Relaxed crystal structures

YBO3 (Pnma), relaxed in r2SCAN:
{"group": "Pnma", "cell": {"a": 5.539, "b": 4.97, "c": 7.765}, "sites": [["Y", "4c", 0.7615, 0.25, 0.4137], ["B", "4c", 0.9221, 0.25, 0.7665], ["O", "4c", 0.9067, 0.25, 0.9408], ["O", "8d", 0.9158, 0.4871, 0.6765]]}

YBO3 (P212121), relaxed in r2SCAN:
{"group": "P2_12_12_1", "cell": {"a": 4.072, "b": 4.674, "c": 10.727}, "sites": [["Y", "4a", 0.2367, 0.8265, 0.3649], ["B", "4a", 0.6728, 0.3066, 0.4289], ["O", "4a", 0.8132, 0.2062, 0.5507], ["O", "4a", 0.7478, 0.6106, 0.4136], ["O", "4a", 0.7516, 0.1281, 0.3219]]}

Y2Be2O5 (Cc), relaxed in r2SCAN:
{"group": "Cc", "cell": {"a": 7.261, "b": 7.114, "c": 7.104, "beta": 90.38}, "sites": [["Y", "4a", 0, 0.0275, 0], ["Y", "4a", 0.0437, 0.4713, 0.365], ["Be", "4a", 0.2252, 0.2385, 0.6572], ["Be", "4a", 0.2814, 0.2008, 0.2147], ["O", "4a", 0.9953, 0.2873, 0.6455], ["O", "4a", 0.1319, 0.314, 0.0917], ["O", "4a", 0.2338, 0.0269, 0.733], ["O", "4a", 0.2717, 0.2617, 0.4348], ["O", "4a", 0.3407, 0.3903, 0.7693]]}

LiYO2 (R-3m), relaxed in r2SCAN:
{"group": "R-3m", "cell": {"a": 3.354, "c": 15.025}, "sites": [["Y", "3a", 0, 0, 0], ["Li", "3b", 0, 0, 0.5], ["O", "6c", 0, 0, 0.2546]]}

Y5Sc3O12 (P-1), relaxed in r2SCAN:
{"group": "P-1", "cell": {"a": 5.758, "b": 8.085, "c": 5.463, "alpha": 89.6, "beta": 89.87, "gamma": 90.74}, "sites": [["Y", "1b", 0, 0, 0.5], ["Sc", "1d", 0.5, 0, 0], ["Sc", "1g", 0, 0.5, 0.5], ["Sc", "1e", 0.5, 0.5, 0], ["Y", "2i", 0.0632, 0.2601, 0.9803], ["Y", "2i", 0.5599, 0.2599, 0.5243], ["O", "2i", 0.4367, 0.2512, 0.1378], ["O", "2i", 0.935, 0.2599, 0.3643], ["O", "2i", 0.3138, 0.0814, 0.7007], ["O", "2i", 0.8002, 0.083, 0.8209], ["O", "2i", 0.3054, 0.435, 0.6932], ["O", "2i", 0.8051, 0.4373, 0.8094]]}

Y2O2(CO3) (Cmcm), relaxed in r2SCAN:
{"group": "Cmcm", "cell": {"a": 3.766, "b": 6.834, "c": 15.063}, "sites": [["Y", "8f", 0, 0.3346, 0.0933], ["O", "8f", 0, 0.6634, 0.0576], ["O", "8f", 0, 0.9838, 0.1744], ["C", "4c", 0, 0.0721, 0.25], ["O", "4c", 0, 0.2576, 0.25]]}
